Relaxed structures: Pm-3m NbRh3(110) on Fm-3m PbTe(110)

3 cells of NbRh3(110) on 2 of PbTe(110), with [1-11] along [001]; the film is strained by −2.6% and −2.6% in the plane and +2.2% along its normal. The learned potential PET-MAD placed the film on the substrate, for up to three pairs of terminations. DFT then relaxed up to 6 Å on each side of the interface, with the rest of the substrate held and the rest of the film rigid, and the same atoms of each slab alone.

The interface (15 Nb, 20 Pb, 45 Rh and 20 Te atoms), relaxed in r2SCAN+rVV10:
100
Lattice="0 6.5078 0 -9.2034 0 0 0 0 50.4" pbc="T T F"
Te -6.905 6.439 7.654
Te -2.303 6.439 7.654
Pb -6.904 3.416 7.831
Pb -2.302 3.416 7.831
Pb -4.602 6.506 9.761
Pb 0 6.506 9.761
Te -4.604 3.228 9.884
Te -0.003 3.228 9.884
Te -6.902 0 12.295
Te -2.301 0 12.295
Pb -6.902 3.254 12.295
Pb -2.301 3.254 12.295
Pb -4.602 0 14.596
Pb 0 0 14.596
Te -4.602 3.254 14.596
Te 0 3.254 14.596
Te -6.902 0 16.897
Te -2.301 0 16.897
Pb -6.902 3.254 16.897
Pb -2.301 3.254 16.897
Pb -4.602 0 19.198
Pb 0 0 19.198
Te -4.602 3.254 19.198
Te 0 3.254 19.198
Te -6.902 0 21.498
Te -2.301 0 21.498
Pb -6.902 3.254 21.498
Pb -2.301 3.254 21.498
Pb -4.602 0 23.799
Pb 0 0 23.799
Te -4.602 3.254 23.799
Te 0 3.254 23.799
Te -6.905 0.028 25.929
Pb -6.911 3.057 25.935
Pb -2.225 2.953 25.998
Te -2.32 6.429 25.957
Pb -8.012 4.826 28.585
Pb -3.148 5.097 28.723
Te -0.588 2.021 28.775
Te -5.185 2.135 28.875
Rh -1.136 4.256 30.314
Rh -5.842 4.382 30.35
Rh -8.981 0.095 30.418
Rh -4.456 0.106 30.417
Rh -7.481 2.234 30.383
Rh -2.812 2.212 30.366
Nb -2.064 0.047 31.626
Nb -8.141 4.391 31.714
Rh -3.546 4.411 31.745
Rh -6.684 0.049 31.77
Rh -0.531 2.214 31.839
Nb -5.149 2.263 31.782
Rh -4.351 0.057 33.142
Rh -2.829 2.225 33.131
Rh -5.872 4.403 33.139
Rh -1.28 4.4 33.124
Rh -8.96 0.048 33.157
Rh -7.426 2.229 33.16
Nb -6.659 0.061 34.478
Rh -2.055 0.052 34.498
Rh -5.117 2.226 34.527
Nb -0.527 2.228 34.507
Rh -8.184 4.395 34.514
Nb -3.573 4.394 34.484
Rh -8.954 0.058 35.895
Rh -4.352 0.058 35.895
Rh -7.42 2.227 35.895
Rh -2.818 2.227 35.895
Rh -5.886 4.396 35.895
Rh -1.284 4.396 35.895
Rh -6.653 0.058 37.289
Nb -2.051 0.058 37.289
Nb -5.119 2.227 37.289
Rh -0.517 2.227 37.289
Nb -8.187 4.396 37.289
Rh -3.585 4.396 37.289
Rh -8.955 0.055 38.678
Rh -4.352 0.058 38.68
Rh -7.419 2.227 38.68
Rh -2.819 2.224 38.678
Rh -5.887 4.394 38.678
Rh -1.284 4.396 38.68
Nb -6.653 0.057 40.063
Rh -2.053 0.056 40.097
Rh -5.12 2.225 40.097
Nb -0.517 2.226 40.063
Rh -8.188 4.394 40.097
Nb -3.585 4.395 40.063
Rh -8.96 0.047 41.511
Rh -4.348 0.062 41.509
Rh -7.415 2.231 41.509
Rh -2.824 2.216 41.511
Rh -5.892 4.385 41.511
Rh -1.28 4.401 41.509
Nb -2.05 0.055 42.688
Nb -5.118 2.225 42.688
Nb -8.186 4.394 42.688
Rh -6.655 0.056 42.76
Rh -0.519 2.225 42.76
Rh -3.587 4.394 42.76

The strained slab of Pm-3m NbRh3(110) alone (15 Nb and 45 Rh atoms), relaxed in r2SCAN+rVV10:
60
Lattice="0 6.5078 0 -9.2034 0 0 0 0 25.6" pbc="T T F"
Rh -8.963 0.015 6.647
Rh -4.351 0.043 6.647
Rh -7.42 2.213 6.647
Rh -2.828 2.184 6.647
Rh -5.896 4.353 6.647
Rh -1.284 4.382 6.647
Nb -2.056 0.029 7.858
Nb -5.124 2.199 7.858
Nb -8.192 4.368 7.858
Rh -6.657 0.029 7.988
Rh -0.522 2.199 7.989
Rh -3.59 4.368 7.989
Rh -8.96 0.023 9.332
Rh -4.355 0.036 9.332
Rh -7.423 2.205 9.332
Rh -2.824 2.192 9.332
Rh -5.892 4.362 9.332
Rh -1.288 4.374 9.332
Nb -6.657 0.03 10.683
Rh -2.056 0.029 10.701
Rh -5.124 2.199 10.701
Nb -0.522 2.199 10.683
Rh -8.191 4.368 10.701
Nb -3.59 4.368 10.683
Rh -8.959 0.03 12.078
Rh -4.357 0.03 12.078
Rh -7.425 2.199 12.078
Rh -2.823 2.199 12.078
Rh -5.891 4.368 12.078
Rh -1.289 4.368 12.078
Rh -6.658 0.03 13.472
Nb -2.056 0.03 13.472
Nb -5.124 2.199 13.472
Rh -0.522 2.199 13.472
Nb -8.191 4.368 13.472
Rh -3.59 4.368 13.472
Rh -8.96 0.027 14.862
Rh -4.356 0.029 14.863
Rh -7.424 2.199 14.863
Rh -2.824 2.196 14.862
Rh -5.892 4.365 14.862
Rh -1.289 4.368 14.863
Nb -6.658 0.029 16.246
Nb -0.522 2.198 16.246
Nb -3.59 4.367 16.246
Rh -2.057 0.028 16.28
Rh -5.125 2.197 16.28
Rh -8.193 4.366 16.28
Rh -8.965 0.019 17.694
Rh -4.353 0.034 17.692
Rh -7.42 2.203 17.692
Rh -2.829 2.188 17.694
Rh -5.897 4.357 17.694
Rh -1.285 4.373 17.692
Rh -6.66 0.028 18.943
Nb -2.055 0.027 18.871
Nb -5.123 2.197 18.871
Rh -0.524 2.197 18.943
Nb -8.191 4.366 18.871
Rh -3.592 4.367 18.943

The interface (15 Nb, 20 Pb, 45 Rh and 20 Te atoms), relaxed in r2SCAN+rVV10:
100
Lattice="0 6.5078 0 -9.2034 0 0 0 0 50.4" pbc="T T F"
Te -6.905 6.439 7.534
Te -2.303 6.439 7.534
Pb -6.904 3.416 7.711
Pb -2.302 3.416 7.711
Pb -4.602 6.506 9.641
Pb 0 6.506 9.641
Te -4.604 3.228 9.764
Te -0.003 3.228 9.764
Te -6.902 0 12.175
Te -2.301 0 12.175
Pb -6.902 3.254 12.175
Pb -2.301 3.254 12.175
Pb -4.602 0 14.476
Pb 0 0 14.476
Te -4.602 3.254 14.476
Te 0 3.254 14.476
Te -6.902 0 16.777
Te -2.301 0 16.777
Pb -6.902 3.254 16.777
Pb -2.301 3.254 16.777
Pb -4.602 0 19.078
Pb 0 0 19.078
Te -4.602 3.254 19.078
Te 0 3.254 19.078
Te -6.902 0 21.378
Te -2.301 0 21.378
Pb -6.902 3.254 21.378
Pb -2.301 3.254 21.378
Pb -4.602 0 23.679
Pb 0 0 23.679
Te -4.602 3.254 23.679
Te 0 3.254 23.679
Te -2.273 0.032 25.837
Pb -2.288 3.331 25.779
Pb -6.926 3.065 25.882
Te -6.892 6.485 25.918
Te -0.035 3.095 28.141
Pb -8.893 6.091 28.629
Pb -3.523 0.326 28.784
Te -5.474 3.941 28.869
Rh -7.715 4.107 30.367
Rh -4.764 2 30.497
Nb -6.24 6.319 30.642
Rh -1.642 6.253 30.597
Nb -0.162 1.945 30.65
Nb -3.138 4.138 30.659
Rh -2.426 1.966 31.84
Rh -8.525 6.277 31.831
Rh -7.047 1.954 31.863
Rh -5.515 4.122 31.936
Rh -0.834 4.107 31.87
Rh -3.978 6.314 31.886
Rh -0.119 1.94 33.322
Nb -4.724 1.958 33.32
Nb -7.793 4.119 33.326
Rh -3.175 4.129 33.266
Rh -6.261 6.302 33.282
Nb -1.646 6.292 33.32
Rh -7.021 1.948 34.698
Rh -2.423 1.956 34.692
Rh -5.484 4.131 34.685
Rh -0.889 4.119 34.698
Rh -8.545 6.286 34.694
Rh -3.953 6.294 34.693
Rh -4.718 1.954 36.085
Nb -0.116 1.954 36.085
Rh -7.786 4.123 36.085
Nb -3.184 4.123 36.085
Nb -6.252 6.293 36.085
Rh -1.65 6.293 36.085
Rh -7.019 1.954 37.479
Rh -2.417 1.954 37.479
Rh -5.485 4.123 37.479
Rh -0.883 4.123 37.479
Rh -8.553 6.293 37.479
Rh -3.951 6.293 37.479
Rh -0.117 1.953 38.837
Rh -3.185 4.123 38.837
Rh -6.253 6.292 38.837
Nb -4.718 1.954 38.872
Nb -7.786 4.123 38.872
Nb -1.651 6.292 38.872
Rh -7.02 1.95 40.223
Rh -2.416 1.956 40.221
Rh -5.484 4.125 40.221
Rh -0.884 4.119 40.223
Rh -8.551 6.294 40.221
Rh -3.952 6.288 40.223
Rh -4.717 1.953 41.558
Rh -7.785 4.123 41.558
Rh -1.649 6.292 41.558
Nb -0.117 1.951 41.679
Nb -3.184 4.12 41.679
Nb -6.252 6.29 41.679
Rh -7.024 1.943 42.899
Rh -2.41 1.958 42.898
Rh -5.478 4.127 42.898
Rh -0.888 4.112 42.899
Rh -8.546 6.296 42.898
Rh -3.956 6.282 42.899

The strained slab of Pm-3m NbRh3(110) alone (15 Nb and 45 Rh atoms), relaxed in r2SCAN+rVV10:
60
Lattice="0 6.5078 0 -9.2034 0 0 0 0 25.6" pbc="T T F"
Rh -4.73 1.95 6.635
Rh -7.798 4.119 6.635
Rh -1.663 6.288 6.635
Nb -0.129 1.95 6.752
Nb -3.197 4.119 6.752
Nb -6.264 6.288 6.752
Rh -2.426 1.949 7.874
Rh -7.035 1.95 7.874
Rh -5.494 4.118 7.874
Rh -0.899 4.12 7.874
Rh -8.562 6.288 7.874
Rh -3.967 6.289 7.874
Rh -0.129 1.95 9.311
Rh -3.196 4.119 9.311
Rh -6.264 6.289 9.311
Nb -4.73 1.95 9.36
Nb -7.798 4.119 9.36
Nb -1.663 6.289 9.36
Rh -7.035 1.947 10.742
Rh -2.425 1.954 10.742
Rh -5.493 4.123 10.742
Rh -0.9 4.116 10.742
Rh -8.561 6.292 10.742
Rh -3.967 6.285 10.742
Rh -4.73 1.95 12.129
Nb -0.129 1.95 12.129
Rh -7.798 4.119 12.129
Nb -3.196 4.119 12.129
Nb -6.264 6.289 12.129
Rh -1.663 6.289 12.129
Rh -7.031 1.95 13.523
Rh -2.429 1.95 13.523
Rh -5.497 4.119 13.523
Rh -0.896 4.119 13.523
Rh -8.565 6.289 13.523
Rh -3.963 6.289 13.523
Nb -4.731 1.949 14.917
Rh -0.13 1.949 14.881
Nb -7.799 4.119 14.917
Rh -3.197 4.119 14.881
Rh -6.265 6.288 14.881
Nb -1.663 6.288 14.917
Rh -7.032 1.946 16.267
Rh -2.428 1.952 16.266
Rh -5.496 4.121 16.266
Rh -0.896 4.115 16.267
Rh -8.564 6.29 16.266
Rh -3.964 6.284 16.267
Rh -4.729 1.949 17.602
Rh -7.797 4.119 17.602
Rh -1.661 6.288 17.602
Nb -0.129 1.947 17.723
Nb -3.197 4.117 17.723
Nb -6.264 6.286 17.723
Rh -7.036 1.939 18.943
Rh -2.422 1.954 18.942
Rh -5.49 4.123 18.942
Rh -0.901 4.109 18.943
Rh -8.558 6.292 18.942
Rh -3.969 6.278 18.943

The interface (15 Nb, 20 Pb, 45 Rh and 20 Te atoms), relaxed in r2SCAN+rVV10:
100
Lattice="0 6.5078 0 -9.2034 0 0 0 0 50.4" pbc="T T F"
Te -6.905 6.439 7.363
Te -2.303 6.439 7.363
Pb -6.904 3.416 7.54
Pb -2.302 3.416 7.54
Pb -4.602 6.506 9.471
Pb 0 6.506 9.471
Te -4.604 3.228 9.594
Te -0.003 3.228 9.594
Te -6.902 0 12.005
Te -2.301 0 12.005
Pb -6.902 3.254 12.005
Pb -2.301 3.254 12.005
Pb -4.602 0 14.305
Pb 0 0 14.305
Te -4.602 3.254 14.305
Te 0 3.254 14.305
Te -6.902 0 16.606
Te -2.301 0 16.606
Pb -6.902 3.254 16.606
Pb -2.301 3.254 16.606
Pb -4.602 0 18.907
Pb 0 0 18.907
Te -4.602 3.254 18.907
Te 0 3.254 18.907
Te -6.902 0 21.208
Te -2.301 0 21.208
Pb -6.902 3.254 21.208
Pb -2.301 3.254 21.208
Pb -4.602 0 23.509
Pb 0 0 23.509
Te -4.602 3.254 23.509
Te 0 3.254 23.509
Pb -2.299 3.029 25.714
Pb -6.818 3.127 25.677
Te -2.342 6.478 25.727
Te -6.901 0.055 25.859
Pb -4.455 4.765 27.539
Te -0.013 3.402 27.843
Pb -0.949 6.178 28.701
Te -4.046 1.748 29.049
Rh -2.387 3.848 29.314
Rh -5.673 6.188 29.43
Rh -8.484 1.571 29.457
Rh -4.892 3.736 30.607
Rh -1.858 1.507 30.68
Nb -6.446 1.665 30.849
Nb -0.161 3.728 30.774
Rh -7.941 5.846 30.813
Nb -3.353 5.863 30.765
Rh -2.56 3.715 32.045
Rh -8.749 1.535 32.107
Rh -5.634 5.874 32.096
Rh -1.057 5.888 32.128
Rh -4.099 1.566 32.161
Rh -7.157 3.726 32.163
Rh -6.415 1.539 33.525
Nb -1.825 1.536 33.507
Nb -4.871 3.708 33.497
Rh -0.287 3.71 33.497
Nb -7.964 5.877 33.522
Rh -3.351 5.874 33.484
Rh -8.729 1.535 34.905
Rh -4.122 1.529 34.903
Rh -7.189 3.7 34.911
Rh -2.585 3.706 34.895
Rh -5.651 5.868 34.899
Rh -1.062 5.873 34.899
Nb -6.427 1.531 36.292
Rh -1.825 1.531 36.292
Rh -4.893 3.7 36.292
Nb -0.291 3.7 36.292
Rh -7.961 5.869 36.292
Nb -3.359 5.869 36.292
Rh -8.728 1.529 37.672
Rh -4.129 1.526 37.658
Rh -7.197 3.695 37.658
Rh -2.593 3.698 37.672
Rh -5.66 5.867 37.672
Rh -1.061 5.864 37.658
Rh -6.426 1.532 39.056
Nb -1.824 1.532 39.074
Nb -4.892 3.701 39.074
Rh -0.29 3.701 39.056
Nb -7.959 5.871 39.074
Rh -3.358 5.871 39.056
Rh -8.717 1.543 40.442
Rh -4.11 1.552 40.4
Rh -7.177 3.722 40.4
Rh -2.581 3.712 40.442
Rh -5.649 5.881 40.442
Rh -1.042 5.891 40.4
Rh -1.828 1.524 41.789
Nb -6.377 1.599 41.825
Rh -4.896 3.693 41.789
Nb -0.241 3.768 41.825
Rh -7.964 5.862 41.789
Nb -3.309 5.938 41.825
Rh -8.567 1.757 43.052
Rh -2.431 3.926 43.052
Rh -5.499 6.096 43.052

The strained slab of Pm-3m NbRh3(110) alone (15 Nb and 45 Rh atoms), relaxed in r2SCAN+rVV10:
60
Lattice="0 6.5078 0 -9.2034 0 0 0 0 26.88" pbc="T T F"
Rh -8.579 1.759 6.661
Rh -2.444 3.929 6.661
Rh -5.511 6.098 6.661
Rh -1.831 1.529 7.925
Nb -6.373 1.617 7.897
Rh -4.898 3.698 7.925
Nb -0.237 3.787 7.897
Rh -7.966 5.867 7.925
Nb -3.305 5.956 7.897
Rh -8.724 1.541 9.278
Rh -4.116 1.559 9.304
Rh -7.184 3.728 9.304
Rh -2.588 3.71 9.278
Rh -5.656 5.879 9.278
Rh -1.048 5.897 9.304
Nb -1.825 1.54 10.647
Nb -4.893 3.71 10.647
Nb -7.961 5.879 10.647
Rh -6.42 1.549 10.654
Rh -0.284 3.719 10.654
Rh -3.352 5.888 10.654
Rh -8.732 1.536 12.062
Rh -4.132 1.532 12.07
Rh -7.2 3.702 12.07
Rh -2.596 3.705 12.062
Rh -5.664 5.874 12.062
Rh -1.064 5.871 12.07
Nb -6.43 1.536 13.443
Rh -1.829 1.536 13.443
Rh -4.896 3.706 13.443
Nb -0.295 3.706 13.443
Rh -7.964 5.875 13.443
Nb -3.363 5.875 13.443
Rh -8.732 1.535 14.823
Rh -4.132 1.532 14.809
Rh -7.2 3.701 14.809
Rh -2.596 3.704 14.823
Rh -5.664 5.873 14.823
Rh -1.065 5.87 14.809
Rh -6.43 1.538 16.207
Nb -1.828 1.538 16.224
Nb -4.895 3.707 16.224
Rh -0.294 3.707 16.207
Nb -7.963 5.877 16.224
Rh -3.362 5.876 16.207
Rh -8.72 1.548 17.593
Rh -4.113 1.558 17.551
Rh -7.181 3.727 17.551
Rh -2.585 3.718 17.593
Rh -5.653 5.887 17.593
Rh -1.046 5.897 17.551
Rh -1.832 1.529 18.94
Rh -4.9 3.699 18.94
Rh -7.968 5.868 18.94
Nb -6.381 1.605 18.975
Nb -0.245 3.774 18.975
Nb -3.313 5.943 18.975
Rh -8.571 1.763 20.202
Rh -2.435 3.932 20.202
Rh -5.503 6.101 20.202
